Relaxed structures from a DFT study of Mo(NtBu)2(NMe2)2 adsorbed on hydroxylated monoclinic HfO2(-111), with 2.3 terminal OH and 2.3 bridging OH per nm²

They can include metastable forms and reference structures, such as a clean host or a free molecule. Learned potentials proposed many of the starting structures, and made any amorphous part.

A slab (H16Hf48O104), relaxed in r2SCAN+rVV10 with the first 60 atoms held:
168
Lattice="14.5298 0 0 -5.9445 12.018 0 0 0 28" pbc="T T F"
H 2.377 3.76 5
H 9.642 3.76 5
H -0.596 9.769 5
H 6.669 9.769 5
O 3.038 3.335 5.553
O 10.303 3.335 5.553
O 0.065 9.344 5.553
O 7.33 9.344 5.553
H 4.508 4.306 5.786
H 11.773 4.306 5.786
H 1.536 10.315 5.786
H 8.801 10.315 5.786
O -1.937 4.688 6.192
O 5.328 4.688 6.192
O -4.909 10.697 6.192
O 2.356 10.697 6.192
O 6.383 1.025 6.715
O 13.647 1.025 6.715
O 3.41 7.034 6.715
O 10.675 7.034 6.715
O 0.897 4.344 6.889
O 8.162 4.344 6.889
O -2.075 10.353 6.889
O 5.19 10.353 6.889
O 2.512 0.836 7.306
O 9.777 0.836 7.306
Hf -0.877 3.189 7.261
Hf 6.388 3.189 7.261
O -0.461 6.845 7.306
O 6.804 6.845 7.306
Hf -3.849 9.198 7.261
Hf 3.416 9.198 7.261
Hf 4.537 0.309 7.466
Hf 11.802 0.309 7.466
O 4.497 2.43 7.526
O 11.762 2.43 7.526
Hf 2.509 2.982 7.482
Hf 9.774 2.982 7.482
Hf 1.565 6.318 7.466
Hf 8.83 6.318 7.466
O 1.525 8.439 7.526
O 8.79 8.439 7.526
Hf -0.463 8.991 7.482
Hf 6.802 8.991 7.482
Hf 0.645 0.096 7.785
Hf 7.91 0.096 7.785
Hf -2.327 6.104 7.785
Hf 4.938 6.104 7.785
O 3.116 4.888 8.185
O 10.381 4.888 8.185
O 0.143 10.897 8.185
O 7.408 10.897 8.185
O 0.657 2.218 8.376
O 7.922 2.218 8.376
O -2.315 8.227 8.376
O 4.95 8.227 8.376
O -1.284 4.466 8.727
O 5.981 4.466 8.727
O -4.257 10.475 8.727
O 3.008 10.475 8.727
O 4.591 0.513 9.432
O 11.858 0.515 9.433
O 1.622 6.529 9.435
O 8.886 6.525 9.433
O 2.805 2.789 9.785
O 10.072 2.788 9.784
O -0.165 8.796 9.788
O 7.1 8.798 9.786
O 0.329 0.154 9.937
O 7.593 0.154 9.937
O -2.642 6.163 9.937
O 4.622 6.164 9.939
Hf 2.763 4.938 10.296
Hf 10.029 4.934 10.295
Hf -0.206 10.941 10.293
Hf 7.057 10.944 10.296
Hf 0.922 2.098 10.545
Hf 8.187 2.099 10.545
Hf -2.05 8.107 10.544
Hf 5.216 8.109 10.546
O 0.881 4.226 10.615
O 8.146 4.226 10.613
O -2.09 10.234 10.616
O 5.172 10.238 10.611
O -1.084 2.586 10.677
O 6.181 2.586 10.679
Hf -1.127 4.713 10.749
O -4.055 8.595 10.679
O 3.209 8.597 10.686
Hf -4.099 10.724 10.749
Hf 6.138 4.715 10.751
Hf 3.166 10.725 10.752
Hf 4.297 1.88 10.981
Hf 11.563 1.879 10.985
Hf 1.326 7.891 10.995
Hf 8.591 7.888 10.986
O 2.435 0.65 11.354
O 9.701 0.653 11.353
O -0.536 6.658 11.355
O 6.731 6.658 11.354
O 4.256 4.03 11.499
O 11.521 4.028 11.501
O 1.284 10.04 11.506
O 8.551 10.039 11.502
O 5.443 0.285 11.841
O 12.71 0.288 11.847
O 9.74 6.297 11.847
O 2.464 6.298 11.85
O 1.044 2.326 12.576
O 8.314 2.331 12.575
O -1.923 8.335 12.578
O 5.362 8.349 12.572
O -0.861 4.588 12.92
O 6.408 4.59 12.92
O -3.828 10.601 12.923
O 3.436 10.613 12.927
O 3.945 1.927 13.078
O 11.21 1.929 13.083
O 0.955 7.939 13.101
O 8.244 7.936 13.085
Hf 2.121 0.707 13.511
Hf 9.389 0.708 13.513
Hf -0.848 6.703 13.505
Hf 6.414 6.715 13.511
O 2.559 4.37 13.741
O 9.825 4.378 13.742
O 6.855 10.387 13.745
Hf 5.503 0.499 13.798
Hf 12.769 0.495 13.811
Hf 4.55 3.828 13.803
Hf 11.815 3.827 13.806
Hf 2.528 6.503 13.815
Hf 9.796 6.503 13.81
Hf 1.597 9.835 13.819
Hf 8.844 9.837 13.807
O -0.411 10.388 13.767
Hf 0.672 3.625 14.039
Hf 7.936 3.628 14.036
O -2.713 5.969 14.002
O 4.553 5.965 13.993
Hf -2.301 9.638 14.028
Hf 4.966 9.635 14.039
O -5.684 11.976 14.001
O 1.575 11.985 13.994
O 3.194 8.453 14.332
O -1.109 2.469 14.406
O 6.157 2.469 14.403
O -4.072 8.479 14.409
O 0.679 5.783 14.572
O 7.951 5.793 14.571
O -2.285 11.805 14.575
O 4.983 11.805 14.572
O 1.736 2.124 15.1
O 8.997 2.128 15.103
O -1.229 8.13 15.111
O 6.027 8.134 15.099
H 2.56 2.509 15.503
H 9.82 2.513 15.505
H -0.401 8.458 15.516
H 6.848 8.517 15.506
O 4.006 3.46 15.728
O 11.268 3.464 15.731
O 8.302 9.467 15.731
O 1.257 9.581 15.787
H 4.668 3.038 16.282
H 11.925 3.036 16.286
H 8.96 9.035 16.282
H 0.77 10.216 16.318

The free adsorbate (C12H30MoN4), relaxed in r2SCAN+rVV10:
47
C12H30MoN4
Mo -0.231 0.119 -0.747
C -0.385 1.714 2.703
C -1.559 1.099 1.935
C -2.721 2.098 1.87
C -2.019 -0.195 2.616
N -1.146 0.798 0.59
H -0.041 2.621 2.203
H 0.447 1.009 2.743
H -0.68 1.966 3.724
H -3.555 1.672 1.31
H -3.068 2.348 2.875
H -2.405 3.016 1.373
H -1.199 -0.913 2.652
H -2.843 -0.642 2.058
H -2.356 0.008 3.635
C 1.63 -2.042 1.77
C 2.189 -1.525 0.441
C 3.308 -0.51 0.699
C 2.723 -2.697 -0.392
N 1.149 -0.876 -0.311
H 1.257 -1.21 2.369
H 0.806 -2.733 1.589
H 2.406 -2.56 2.338
H 3.701 -0.131 -0.246
H 2.924 0.334 1.274
H 4.125 -0.974 1.256
H 1.928 -3.418 -0.585
H 3.532 -3.205 0.138
H 3.105 -2.338 -1.349
C -1.06 -2.213 -2.513
N -1.449 -1.018 -1.796
C -2.862 -0.737 -1.931
H -0.002 -2.42 -2.366
H -1.637 -3.083 -2.165
H -1.246 -2.109 -3.591
H -3.133 -0.557 -2.981
H -3.136 0.144 -1.352
H -3.466 -1.585 -1.577
C -0.096 2.983 -1.772
N 0.453 1.644 -1.787
C 1.599 1.538 -2.666
H -0.93 3.045 -1.075
H -0.455 3.277 -2.769
H 0.668 3.715 -1.472
H 2.013 0.531 -2.638
H 2.388 2.245 -2.37
H 1.325 1.769 -3.705
